Relaxed structures: F-43m ZnSe(110) on P-4m2 Si3Ge(112) [diamond structure (110)]

2 cells of ZnSe(110) on 1 of Si3Ge(112), with [001] along [1-10]; the film is strained by −2.9% and −3.1% in the plane and +2.4% along its normal. The learned potential PET-MAD placed the film on the substrate, for up to three pairs of terminations. DFT then relaxed up to 6 Å on each side of the interface, with the rest of the substrate held and the rest of the film rigid, and the same atoms of each slab alone.

The interface (12 Ge, 4 H, 20 Se, 36 Si and 20 Zn atoms), relaxed in r2SCAN+rVV10:
92
Lattice="5.4703 0 0 0 7.7543 0 0 0 57.6" pbc="T T F"
H 3.58 1.839 7.284
H 0.528 3.796 7.269
H 3.625 5.804 7.254
H 0.485 7.722 7.296
Si 2.723 1.865 8.511
Si 1.407 3.798 8.477
Ge 2.717 5.775 8.494
Si 1.353 7.719 8.513
Si 4.115 1.853 10.397
Ge 0.006 3.818 10.406
Si 4.096 5.774 10.433
Si 5.467 7.686 10.425
Ge 2.735 1.874 12.349
Si 1.374 7.663 12.33
Si 1.366 3.836 12.372
Si 2.737 5.747 12.354
Si 4.103 1.885 14.305
Si 0 3.805 14.286
Si 4.103 5.724 14.267
Ge 0 7.682 14.286
Si 2.735 1.875 16.224
Si 1.368 3.794 16.205
Ge 2.735 5.752 16.224
Si 1.368 7.71 16.244
Si 4.103 1.865 18.144
Ge 0 3.823 18.163
Si 4.103 5.781 18.182
Si 0 7.7 18.163
Ge 2.735 1.893 20.102
Si 1.368 3.851 20.121
Si 2.735 5.77 20.102
Si 1.368 7.69 20.082
Si 0 3.841 22.04
Si 4.103 5.76 22.021
Ge 0 7.718 22.04
Si 4.103 1.922 22.059
Si 2.735 1.911 23.979
Si 1.368 3.831 23.959
Ge 2.735 5.789 23.979
Si 1.368 7.746 23.998
Si 4.099 1.886 25.911
Ge 5.47 3.842 25.907
Si 4.105 5.801 25.947
Si 5.469 7.723 25.908
Si 1.352 7.698 27.824
Ge 2.72 1.899 27.878
Si 1.362 3.864 27.856
Si 2.718 5.786 27.869
Si 4.221 1.913 29.739
Si 4.184 5.767 29.724
Si 0.059 3.852 29.801
Ge 0.081 7.704 29.83
Zn 1.478 3.843 31.662
Zn 1.537 7.711 31.701
Se 3.03 1.917 31.8
Se 3.03 5.759 31.806
Zn 4.439 1.9 33.831
Zn 4.447 5.767 33.831
Se 0.392 3.831 33.858
Se 0.384 7.713 33.858
Se 3.114 1.891 35.875
Zn 1.694 3.831 35.897
Se 3.115 5.771 35.873
Zn 1.689 7.708 35.895
Zn 4.421 1.891 37.929
Se 0.37 3.83 37.929
Zn 4.421 5.768 37.929
Se 0.37 7.707 37.929
Se 3.105 1.891 39.972
Zn 1.686 3.83 39.971
Se 3.105 5.768 39.972
Zn 1.686 7.707 39.971
Zn 4.421 1.891 42.014
Se 0.37 3.83 42.014
Zn 4.421 5.768 42.014
Se 0.37 7.707 42.014
Se 3.105 1.891 44.057
Zn 1.686 3.83 44.057
Se 3.105 5.768 44.057
Zn 1.686 7.707 44.057
Zn 4.437 1.897 46.065
Se 0.393 3.835 46.122
Zn 4.437 5.774 46.065
Se 0.393 7.712 46.122
Se 3.098 1.9 48.095
Se 3.098 5.777 48.095
Zn 1.661 3.838 48.238
Zn 1.661 7.715 48.238
Zn 4.834 1.9 49.708
Zn 4.834 5.777 49.708
Se 0.514 3.838 50.373
Se 0.514 7.715 50.373

The strained slab of F-43m ZnSe(110) alone (20 Se and 20 Zn atoms), relaxed in r2SCAN+rVV10:
40
Lattice="5.4703 0 0 0 7.7543 0 0 0 32" pbc="T T F"
Se 3.253 1.89 6.619
Se 3.253 5.767 6.619
Zn 2.103 3.829 7.285
Zn 2.103 7.706 7.285
Zn 4.4 1.891 8.756
Zn 4.4 5.768 8.755
Se 0.366 3.83 8.898
Se 0.367 7.706 8.898
Se 3.131 1.888 10.872
Zn 1.704 3.826 10.928
Se 3.131 5.764 10.872
Zn 1.705 7.704 10.928
Zn 4.422 1.882 12.937
Se 0.371 3.821 12.937
Zn 4.422 5.76 12.937
Se 0.371 7.698 12.937
Se 3.106 1.882 14.98
Zn 1.687 3.821 14.98
Se 3.106 5.76 14.98
Zn 1.687 7.698 14.98
Zn 4.422 1.882 17.023
Se 0.371 3.821 17.023
Zn 4.422 5.76 17.023
Se 0.371 7.698 17.023
Se 3.106 1.882 19.066
Zn 1.687 3.821 19.065
Se 3.106 5.76 19.066
Zn 1.687 7.698 19.065
Zn 4.438 1.888 21.074
Se 0.394 3.826 21.131
Zn 4.438 5.765 21.074
Se 0.394 7.703 21.131
Se 3.099 1.891 23.104
Se 3.099 5.768 23.104
Zn 1.662 3.83 23.246
Zn 1.662 7.707 23.246
Zn 4.835 1.891 24.716
Zn 4.835 5.768 24.716
Se 0.515 3.829 25.381
Se 0.515 7.706 25.381
